Relaxed crystal structures

LaPd11Ag24 (Cm), relaxed in r2SCAN:
{"group": "Cm", "cell": {"a": 12.496, "b": 8.609, "c": 11.621, "beta": 103.14}, "sites": [["La", "2a", 0.1822, 0, 0.0346], ["Pd", "2a", 0.1696, 0, 0.5387], ["Pd", "2a", 0.8292, 0, 0.4573], ["Pd", "2a", 0.8332, 0, 0.9579], ["Pd", "4b", 0.1681, 0.3314, 0.0423], ["Pd", "4b", 0.1689, 0.3326, 0.5412], ["Pd", "4b", 0.8325, 0.3333, 0.4609], ["Pd", "4b", 0.8348, 0.3289, 0.9539], ["Ag", "2a", 0.1684, 0, 0.3006], ["Ag", "2a", 0.1662, 0, 0.7747], ["Ag", "2a", 0.8301, 0, 0.2065], ["Ag", "2a", 0.8291, 0, 0.7024], ["Ag", "2a", 0.5026, 0, 0.3824], ["Ag", "2a", 0.5003, 0, 0.8771], ["Ag", "2a", 0.4995, 0, 0.1233], ["Ag", "2a", 0.5039, 0, 0.6238], ["Ag", "4b", 0.1664, 0.3318, 0.2936], ["Ag", "4b", 0.1677, 0.3324, 0.7939], ["Ag", "4b", 0.8409, 0.3275, 0.2232], ["Ag", "4b", 0.8321, 0.3349, 0.7021], ["Ag", "4b", 0.5013, 0.3367, 0.3813], ["Ag", "4b", 0.4926, 0.3313, 0.8661], ["Ag", "4b", 0.4951, 0.3306, 0.1247], ["Ag", "4b", 0.4997, 0.3328, 0.6195]]}

ScPd11Ag24 (Cm), no spin, relaxed in r2SCAN:
{"group": "Cm", "cell": {"a": 12.451, "b": 8.558, "c": 11.474, "beta": 103.19}, "sites": [["Sc", "2a", 0.1814, 0, 0.034], ["Pd", "2a", 0.1692, 0, 0.5388], ["Pd", "2a", 0.8303, 0, 0.4577], ["Pd", "2a", 0.8306, 0, 0.959], ["Pd", "4b", 0.1678, 0.3242, 0.042], ["Pd", "4b", 0.1689, 0.3328, 0.5412], ["Pd", "4b", 0.8322, 0.3337, 0.459], ["Pd", "4b", 0.8306, 0.3334, 0.9587], ["Ag", "2a", 0.1684, 0, 0.2935], ["Ag", "2a", 0.1671, 0, 0.7839], ["Ag", "2a", 0.8304, 0, 0.2053], ["Ag", "2a", 0.8308, 0, 0.705], ["Ag", "2a", 0.5008, 0, 0.3794], ["Ag", "2a", 0.4993, 0, 0.8781], ["Ag", "2a", 0.5014, 0, 0.123], ["Ag", "2a", 0.5027, 0, 0.6235], ["Ag", "4b", 0.167, 0.3322, 0.2933], ["Ag", "4b", 0.1672, 0.3325, 0.7939], ["Ag", "4b", 0.8365, 0.3315, 0.2127], ["Ag", "4b", 0.8327, 0.334, 0.7048], ["Ag", "4b", 0.4997, 0.3353, 0.3781], ["Ag", "4b", 0.4965, 0.334, 0.8736], ["Ag", "4b", 0.4994, 0.3342, 0.1223], ["Ag", "4b", 0.5004, 0.3333, 0.621]]}

Pd11Ag24Te (Cm), relaxed in r2SCAN:
{"group": "Cm", "cell": {"a": 12.515, "b": 8.581, "c": 11.499, "beta": 103.31}, "sites": [["Te", "2a", 0.185, 0, 0.0316], ["Pd", "2a", 0.1688, 0, 0.5399], ["Pd", "2a", 0.8302, 0, 0.4579], ["Pd", "2a", 0.8325, 0, 0.9585], ["Pd", "4b", 0.1665, 0.3352, 0.0412], ["Pd", "4b", 0.1687, 0.3322, 0.5416], ["Pd", "4b", 0.8318, 0.3334, 0.4595], ["Pd", "4b", 0.8338, 0.3287, 0.9563], ["Ag", "2a", 0.1674, 0, 0.2977], ["Ag", "2a", 0.1666, 0, 0.7802], ["Ag", "2a", 0.8311, 0, 0.2063], ["Ag", "2a", 0.831, 0, 0.7043], ["Ag", "2a", 0.5004, 0, 0.3801], ["Ag", "2a", 0.4983, 0, 0.8759], ["Ag", "2a", 0.5016, 0, 0.1238], ["Ag", "2a", 0.5024, 0, 0.623], ["Ag", "4b", 0.1668, 0.3334, 0.2948], ["Ag", "4b", 0.1674, 0.3342, 0.7925], ["Ag", "4b", 0.8372, 0.3293, 0.2153], ["Ag", "4b", 0.833, 0.3333, 0.7039], ["Ag", "4b", 0.4992, 0.3347, 0.3782], ["Ag", "4b", 0.4944, 0.3315, 0.8714], ["Ag", "4b", 0.4981, 0.332, 0.1241], ["Ag", "4b", 0.5001, 0.3328, 0.6204]]}

Pd11Ag24Bi (Cm), relaxed in r2SCAN:
{"group": "Cm", "cell": {"a": 12.5, "b": 8.591, "c": 11.521, "beta": 103.26}, "sites": [["Bi", "2a", 0.1778, 0, 0.0352], ["Pd", "2a", 0.1688, 0, 0.5399], ["Pd", "2a", 0.8302, 0, 0.4579], ["Pd", "2a", 0.8323, 0, 0.9587], ["Pd", "4b", 0.1672, 0.3357, 0.0414], ["Pd", "4b", 0.1686, 0.3324, 0.5412], ["Pd", "4b", 0.8318, 0.3332, 0.46], ["Pd", "4b", 0.8343, 0.3288, 0.9559], ["Ag", "2a", 0.1677, 0, 0.2986], ["Ag", "2a", 0.167, 0, 0.7806], ["Ag", "2a", 0.8311, 0, 0.207], ["Ag", "2a", 0.8304, 0, 0.7038], ["Ag", "2a", 0.5004, 0, 0.3805], ["Ag", "2a", 0.4983, 0, 0.8759], ["Ag", "2a", 0.5004, 0, 0.123], ["Ag", "2a", 0.5026, 0, 0.6235], ["Ag", "4b", 0.1665, 0.3335, 0.2943], ["Ag", "4b", 0.1676, 0.3337, 0.7931], ["Ag", "4b", 0.8376, 0.3291, 0.216], ["Ag", "4b", 0.8324, 0.3336, 0.7037], ["Ag", "4b", 0.4994, 0.3348, 0.379], ["Ag", "4b", 0.494, 0.3313, 0.8701], ["Ag", "4b", 0.4971, 0.3312, 0.1244], ["Ag", "4b", 0.5003, 0.3329, 0.6205]]}

Pd11Ag24I (Cm), relaxed in r2SCAN:
{"group": "Cm", "cell": {"a": 12.53, "b": 8.6, "c": 11.543, "beta": 103.35}, "sites": [["I", "2a", 0.187, 0, 0.0319], ["Pd", "2a", 0.1691, 0, 0.54], ["Pd", "2a", 0.83, 0, 0.4579], ["Pd", "2a", 0.8339, 0, 0.9585], ["Pd", "4b", 0.1662, 0.3389, 0.041], ["Pd", "4b", 0.1688, 0.3325, 0.5416], ["Pd", "4b", 0.8318, 0.3333, 0.4598], ["Pd", "4b", 0.8353, 0.3267, 0.9556], ["Ag", "2a", 0.1671, 0, 0.3003], ["Ag", "2a", 0.1663, 0, 0.7777], ["Ag", "2a", 0.8315, 0, 0.2065], ["Ag", "2a", 0.8311, 0, 0.7039], ["Ag", "2a", 0.5006, 0, 0.3809], ["Ag", "2a", 0.4982, 0, 0.8753], ["Ag", "2a", 0.5015, 0, 0.1241], ["Ag", "2a", 0.5024, 0, 0.6231], ["Ag", "4b", 0.1668, 0.3333, 0.2947], ["Ag", "4b", 0.1679, 0.3345, 0.7928], ["Ag", "4b", 0.8386, 0.3272, 0.2181], ["Ag", "4b", 0.8325, 0.3336, 0.7029], ["Ag", "4b", 0.4998, 0.3349, 0.3792], ["Ag", "4b", 0.493, 0.33, 0.8695], ["Ag", "4b", 0.4975, 0.3311, 0.1246], ["Ag", "4b", 0.5, 0.3328, 0.6203]]}

Pd11Ag24As (Cm), relaxed in r2SCAN:
{"group": "Cm", "cell": {"a": 12.45, "b": 8.549, "c": 11.46, "beta": 103.32}, "sites": [["As", "2a", 0.1935, 0, 0.0266], ["Pd", "2a", 0.1688, 0, 0.5406], ["Pd", "2a", 0.8305, 0, 0.4584], ["Pd", "2a", 0.832, 0, 0.9591], ["Pd", "4b", 0.1674, 0.3302, 0.0412], ["Pd", "4b", 0.1688, 0.3325, 0.5415], ["Pd", "4b", 0.8314, 0.3336, 0.4591], ["Pd", "4b", 0.8322, 0.331, 0.9581], ["Ag", "2a", 0.1669, 0, 0.2944], ["Ag", "2a", 0.1668, 0, 0.7847], ["Ag", "2a", 0.831, 0, 0.2058], ["Ag", "2a", 0.832, 0, 0.706], ["Ag", "2a", 0.4997, 0, 0.379], ["Ag", "2a", 0.4987, 0, 0.8771], ["Ag", "2a", 0.5029, 0, 0.1234], ["Ag", "2a", 0.502, 0, 0.623], ["Ag", "4b", 0.167, 0.3331, 0.2943], ["Ag", "4b", 0.167, 0.334, 0.7927], ["Ag", "4b", 0.8342, 0.3325, 0.2111], ["Ag", "4b", 0.8335, 0.3331, 0.7057], ["Ag", "4b", 0.4984, 0.3341, 0.3771], ["Ag", "4b", 0.4976, 0.334, 0.8756], ["Ag", "4b", 0.5, 0.3337, 0.1236], ["Ag", "4b", 0.5004, 0.3329, 0.6211]]}

Pd11Ag24Sb (Cm), relaxed in r2SCAN:
{"group": "Cm", "cell": {"a": 12.49, "b": 8.561, "c": 11.486, "beta": 103.22}, "sites": [["Sb", "2a", 0.181, 0, 0.0335], ["Pd", "2a", 0.1688, 0, 0.5399], ["Pd", "2a", 0.8304, 0, 0.4581], ["Pd", "2a", 0.8309, 0, 0.9587], ["Pd", "4b", 0.167, 0.3307, 0.0414], ["Pd", "4b", 0.1688, 0.3322, 0.5414], ["Pd", "4b", 0.8319, 0.3333, 0.4597], ["Pd", "4b", 0.8327, 0.3308, 0.9572], ["Ag", "2a", 0.1679, 0, 0.296], ["Ag", "2a", 0.1666, 0, 0.7825], ["Ag", "2a", 0.8306, 0, 0.2062], ["Ag", "2a", 0.8309, 0, 0.7046], ["Ag", "2a", 0.5003, 0, 0.38], ["Ag", "2a", 0.4987, 0, 0.8767], ["Ag", "2a", 0.5022, 0, 0.1233], ["Ag", "2a", 0.5023, 0, 0.6233], ["Ag", "4b", 0.1669, 0.3334, 0.2947], ["Ag", "4b", 0.1671, 0.3338, 0.7926], ["Ag", "4b", 0.8369, 0.3306, 0.214], ["Ag", "4b", 0.8328, 0.3335, 0.7047], ["Ag", "4b", 0.499, 0.3347, 0.378], ["Ag", "4b", 0.4949, 0.3327, 0.8726], ["Ag", "4b", 0.4984, 0.3329, 0.1238], ["Ag", "4b", 0.5002, 0.333, 0.6207]]}

Pd11Ag24Po (Cm), relaxed in r2SCAN:
{"group": "Cm", "cell": {"a": 12.532, "b": 8.607, "c": 11.52, "beta": 103.33}, "sites": [["Po", "2a", 0.1802, 0, 0.0348], ["Pd", "2a", 0.169, 0, 0.5399], ["Pd", "2a", 0.8301, 0, 0.4577], ["Pd", "2a", 0.8331, 0, 0.9587], ["Pd", "4b", 0.1667, 0.3385, 0.0414], ["Pd", "4b", 0.1686, 0.332, 0.5414], ["Pd", "4b", 0.832, 0.3333, 0.4602], ["Pd", "4b", 0.8351, 0.3278, 0.9553], ["Ag", "2a", 0.1678, 0, 0.2998], ["Ag", "2a", 0.1669, 0, 0.7789], ["Ag", "2a", 0.8313, 0, 0.207], ["Ag", "2a", 0.8303, 0, 0.7036], ["Ag", "2a", 0.5007, 0, 0.3809], ["Ag", "2a", 0.4981, 0, 0.8754], ["Ag", "2a", 0.5002, 0, 0.1234], ["Ag", "2a", 0.5027, 0, 0.6236], ["Ag", "4b", 0.1665, 0.3336, 0.2945], ["Ag", "4b", 0.1679, 0.3341, 0.7931], ["Ag", "4b", 0.8382, 0.3279, 0.2173], ["Ag", "4b", 0.8326, 0.3336, 0.7033], ["Ag", "4b", 0.4996, 0.335, 0.3792], ["Ag", "4b", 0.4934, 0.3306, 0.8692], ["Ag", "4b", 0.4968, 0.3307, 0.1247], ["Ag", "4b", 0.5001, 0.3329, 0.6203]]}

KPd11Ag24 (Cm), relaxed in r2SCAN:
{"group": "Cm", "cell": {"a": 12.452, "b": 8.648, "c": 11.537, "beta": 103.49}, "sites": [["K", "2a", 0.1702, 0, 0.0392], ["Pd", "2a", 0.1685, 0, 0.5409], ["Pd", "2a", 0.8297, 0, 0.458], ["Pd", "2a", 0.8352, 0, 0.9584], ["Pd", "4b", 0.1689, 0.3406, 0.0412], ["Pd", "4b", 0.1683, 0.3332, 0.5405], ["Pd", "4b", 0.8317, 0.333, 0.4592], ["Pd", "4b", 0.8361, 0.3278, 0.954], ["Ag", "2a", 0.167, 0, 0.3017], ["Ag", "2a", 0.1684, 0, 0.7829], ["Ag", "2a", 0.8321, 0, 0.2078], ["Ag", "2a", 0.8302, 0, 0.7037], ["Ag", "2a", 0.5, 0, 0.379], ["Ag", "2a", 0.499, 0, 0.8751], ["Ag", "2a", 0.4979, 0, 0.1216], ["Ag", "2a", 0.503, 0, 0.6228], ["Ag", "4b", 0.1662, 0.3325, 0.2925], ["Ag", "4b", 0.1685, 0.3324, 0.7944], ["Ag", "4b", 0.8363, 0.3289, 0.2157], ["Ag", "4b", 0.8315, 0.3344, 0.7022], ["Ag", "4b", 0.4996, 0.3349, 0.38], ["Ag", "4b", 0.494, 0.3295, 0.8681], ["Ag", "4b", 0.4956, 0.3281, 0.1252], ["Ag", "4b", 0.5007, 0.333, 0.6212]]}

Pd11Ag24Te (Cm), relaxed in r2SCAN:
{"group": "Cm", "cell": {"a": 12.356, "b": 8.652, "c": 11.558, "beta": 103.63}, "sites": [["Te", "2a", 0.4949, 0, 0.3999], ["Ag", "2a", 0.1686, 0, 0.04], ["Pd", "2a", 0.1692, 0, 0.5433], ["Pd", "2a", 0.83, 0, 0.4597], ["Pd", "2a", 0.8332, 0, 0.9598], ["Pd", "4b", 0.1684, 0.3344, 0.0419], ["Pd", "4b", 0.1656, 0.3316, 0.5402], ["Pd", "4b", 0.8339, 0.3315, 0.4625], ["Pd", "4b", 0.8329, 0.3327, 0.9598], ["Ag", "2a", 0.1692, 0, 0.2965], ["Ag", "2a", 0.1677, 0, 0.7935], ["Ag", "2a", 0.8324, 0, 0.2053], ["Ag", "2a", 0.8299, 0, 0.7056], ["Ag", "2a", 0.4982, 0, 0.881], ["Ag", "2a", 0.5022, 0, 0.1226], ["Ag", "2a", 0.5021, 0, 0.6426], ["Ag", "4b", 0.1703, 0.331, 0.2923], ["Ag", "4b", 0.1692, 0.3321, 0.7979], ["Ag", "4b", 0.8323, 0.3308, 0.2041], ["Ag", "4b", 0.8296, 0.3315, 0.7074], ["Ag", "4b", 0.4984, 0.3411, 0.3768], ["Ag", "4b", 0.4966, 0.3325, 0.8757], ["Ag", "4b", 0.5019, 0.3332, 0.123], ["Ag", "4b", 0.5015, 0.3353, 0.625]]}

Pd11Ag24Te (P1), relaxed in r2SCAN:
{"group": "P1", "cell": {"a": 8.102, "b": 8.605, "c": 9.491, "alpha": 89.61, "beta": 64.76, "gamma": 89.87}, "sites": [["Pd", "1a", 0, 0, 0], ["Pd", "1a", 0.0002, 0.1658, 0.5004], ["Pd", "1a", 0.1673, 0.6681, 0.6688], ["Pd", "1a", 0.3325, 0.499, 0.8351], ["Pd", "1a", 0.3358, 0.6645, 0.3375], ["Pd", "1a", 0.499, 0.1796, 0.499], ["Pd", "1a", 0.5004, 0.9986, 0.0005], ["Pd", "1a", 0.664, 0.4955, 0.1717], ["Pd", "1a", 0.6653, 0.673, 0.6709], ["Pd", "1a", 0.6714, 0.3359, 0.6652], ["Pd", "1a", 0.8299, 0.6658, 0.3354], ["Ag", "1a", 0.1571, 0.3321, 0.6697], ["Ag", "1a", 0.1649, 0.0025, 0.6681], ["Ag", "1a", 0.1656, 0.8309, 0.1701], ["Ag", "1a", 0.1671, 0.503, 0.1668], ["Ag", "1a", 0.1694, 0.1622, 0.1628], ["Ag", "1a", 0.3271, 0.331, 0.3304], ["Ag", "1a", 0.3323, 0.0003, 0.3337], ["Ag", "1a", 0.3315, 0.8335, 0.8373], ["Ag", "1a", 0.3364, 0.1678, 0.8314], ["Ag", "1a", 0.4995, 0.6665, 0.0034], ["Ag", "1a", 0.4995, 0.8525, 0.5019], ["Ag", "1a", 0.5012, 0.3339, 0.9977], ["Ag", "1a", 0.6662, 0.1644, 0.1667], ["Ag", "1a", 0.6672, 0.8306, 0.1668], ["Ag", "1a", 0.668, 0.0061, 0.6667], ["Ag", "1a", 0.8297, 0.1668, 0.8341], ["Ag", "1a", 0.8301, 0.5035, 0.8356], ["Ag", "1a", 0.8339, 0.8345, 0.8339], ["Ag", "1a", 0.8352, 0.9998, 0.3331], ["Ag", "1a", 0.843, 0.3284, 0.3312], ["Ag", "1a", 0.9976, 0.5029, 0.5022], ["Ag", "1a", 0.999, 0.3332, 0.0007], ["Ag", "1a", 0.9984, 0.666, 0.0017], ["Ag", "1a", 1.0001, 0.8309, 0.5013], ["Te", "1a", 0.5049, 0.5152, 0.513]]}
